Relaxed structures from a DFT study of Mn at the Σ7 (21-30)[0001] symmetric tilt grain boundary in hcp Ru

They can include metastable forms and reference structures, such as a clean host or a free molecule. Learned potentials proposed many of the starting structures, and made any amorphous part.

A bicrystal and its third vector (MnRu107, net moment 3.4 μB), relaxed in r2SCAN:
108
Lattice="4.2623 7.1544 -0.0069 -4.2623 7.1544 -0.0069 0 -0.0237 24.5083" pbc="T T T"
Ru 1.067 2.715 0.561
Ru -1.065 4.311 0.601
Ru 1.065 9.869 0.561
Ru -1.065 11.468 0.587
Ru -3.197 7.282 0.972
Ru 1.067 7.283 0.979
Ru -1.065 8.839 1.767
Ru 3.197 8.839 1.773
Ru 1.066 4.815 2.068
Ru 1.066 11.969 2.068
Ru -1.065 6.302 2.341
Ru 3.197 6.301 2.336
Ru 1.066 2.236 3.13
Ru 1.066 9.39 3.13
Ru -1.065 3.785 3.308
Ru -1.066 10.939 3.294
Ru -3.196 6.847 3.838
Ru 1.067 6.847 3.831
Ru -1.065 8.361 4.278
Ru 3.198 8.36 4.285
Ru 1.066 4.292 4.774
Ru 1.066 11.447 4.774
Ru -1.065 5.837 5.041
Ru 3.198 5.837 5.034
Ru -3.196 8.878 5.727
Ru 1.066 8.878 5.734
Ru -1.065 3.259 5.988
Ru -1.065 10.413 5.979
Ru -3.197 6.344 6.525
Ru 1.066 6.344 6.519
Ru -1.065 7.871 6.917
Ru 3.197 7.869 6.92
Ru 1.066 3.786 7.443
Ru 1.065 10.941 7.443
Ru -1.065 5.321 7.68
Ru -1.065 12.474 7.67
Ru -3.195 8.395 8.391
Ru 1.065 8.396 8.398
Ru -1.065 2.771 8.683
Ru -1.065 9.93 8.67
Ru -3.198 5.833 9.118
Ru 1.068 5.833 9.111
Ru -1.065 7.347 9.538
Ru 3.197 7.352 9.541
Ru 1.077 3.268 10.149
Ru 1.055 10.422 10.149
Ru -1.066 4.816 10.28
Ru -1.066 11.989 10.291
Ru -3.176 7.85 11.145
Ru 1.047 7.85 11.152
Ru -1.065 2.22 11.371
Ru -1.066 9.344 11.429
Ru 1.053 5.493 11.647
Ru -3.185 5.493 11.654
Ru 1.05 2.807 12.846
Ru -1.065 4.414 12.823
Ru 1.083 9.961 12.846
Ru -1.065 11.594 12.829
Mn 3.197 7.101 12.956
Ru -1.065 6.989 13.253
Ru -3.172 5.45 14.048
Ru 1.042 5.45 14.041
Ru -1.065 9.467 14.312
Ru -1.065 2.295 14.352
Ru -3.18 7.947 14.6
Ru 1.048 7.946 14.608
Ru -1.065 4.871 15.404
Ru -1.065 12.042 15.394
Ru 1.069 3.332 15.567
Ru 1.063 10.487 15.567
Ru -1.065 7.423 16.095
Ru 3.197 7.407 16.157
Ru -3.19 5.907 16.565
Ru 1.06 5.907 16.558
Ru -1.065 2.82 17.042
Ru -1.065 9.991 17.026
Ru -3.191 8.441 17.293
Ru 1.062 8.44 17.301
Ru -1.065 5.394 18.018
Ru 3.197 5.391 18.014
Ru 1.064 3.855 18.258
Ru 1.068 11.009 18.258
Ru -1.066 7.927 18.776
Ru 3.197 7.927 18.772
Ru -3.193 6.402 19.204
Ru 1.063 6.402 19.197
Ru -1.065 3.325 19.723
Ru -1.066 10.478 19.707
Ru 1.065 1.793 19.938
Ru 1.067 8.947 19.938
Ru -1.065 5.872 20.676
Ru 3.197 5.871 20.67
Ru 1.066 4.342 20.943
Ru 1.066 11.496 20.943
Ru -1.065 8.433 21.366
Ru 3.197 8.429 21.374
Ru -3.196 6.914 21.835
Ru 1.066 6.915 21.829
Ru -1.065 3.858 22.432
Ru -1.065 11.013 22.418
Ru 1.066 2.286 22.539
Ru 1.066 9.441 22.539
Ru -1.065 6.399 23.464
Ru 3.197 6.402 23.452
Ru 1.066 4.939 23.7
Ru 1.066 12.094 23.7
Ru -1.065 8.766 23.894
Ru 3.197 8.768 23.901
